Relaxed point defects in GaInAs2 (Pna21)

Each is one defect in a periodic cell, named by the atoms that it adds and removes. Nearby atoms may have rearranged, and its site needn't be the most stable one. Unless it was free, the lattice is the bulk crystal's, which may come from another functional.

One In vacancy (As32Ga16In15), relaxed in r2SCAN:
63
Lattice="-7.1704 -8.3091 6.8326 7.1704 -8.3091 6.8326 7.1704 8.3091 6.8326" pbc="T T T"
As 0.689 -3.016 2.644
Ga 3.03 -3.11 3.419
Ga -0.574 -1.039 3.421
In 2.959 1.034 3.415
As 3.09 -3.216 5.887
As -0.55 -0.958 5.894
As -4.27 -7.185 6.071
As 2.911 -7.146 6.059
As -0.728 -5.262 6.07
As 2.929 1.082 6.07
Ga 0.551 -7.249 6.836
Ga 4.24 -5.186 6.817
Ga -3.114 -5.135 6.822
In 0.627 -3.12 6.843
In 4.341 -1.075 6.817
Ga 4.133 3.094 6.835
As 7.867 -2.996 9.16
As 0.511 -7.372 9.312
As 7.669 -7.353 9.302
As -3.095 -5.081 9.298
As 4.121 -5.095 9.292
As 7.676 0.934 9.299
As 4.08 3.223 9.315
As 0.678 -11.328 9.482
As 4.251 -9.459 9.495
As -2.877 -9.441 9.498
As 0.689 -3.017 9.49
As 4.299 -1.138 9.474
In -0.638 -5.184 10.248
In 6.618 -5.075 10.194
Ga 3.041 -3.109 10.24
Ga 10.075 -3.105 10.216
Ga 6.668 -1.134 10.215
Ga -0.582 -1.041 10.248
In 10.137 1.027 10.237
Ga 2.997 -11.424 10.339
Ga -0.546 -9.352 10.343
In 2.978 -7.264 10.26
In 2.971 1.015 10.253
In 6.543 3.122 10.254
As 3.085 -3.213 12.718
As 10.234 -3.222 12.7
As -0.528 -0.924 12.72
As 6.687 -0.949 12.701
As 2.781 -11.517 12.786
As -0.328 -9.46 12.789
As 2.913 -7.171 12.908
As -0.692 -5.321 12.896
As 6.515 -5.286 12.862
As -0.552 -13.416 12.987
Ga 0.546 -15.511 13.66
In 4.122 -9.417 13.652
Ga 0.561 -7.339 13.654
Ga 7.734 -7.277 13.667
Ga 4.184 -5.199 13.669
In 0.623 -3.128 13.662
In 7.797 -3.129 13.685
In 4.236 -1.032 13.677
In 11.351 -1.031 13.671
As 7.672 -7.352 16.144
As 4.128 -5.096 16.143
As 4.251 -9.463 16.306
In 6.563 -5.175 17.193
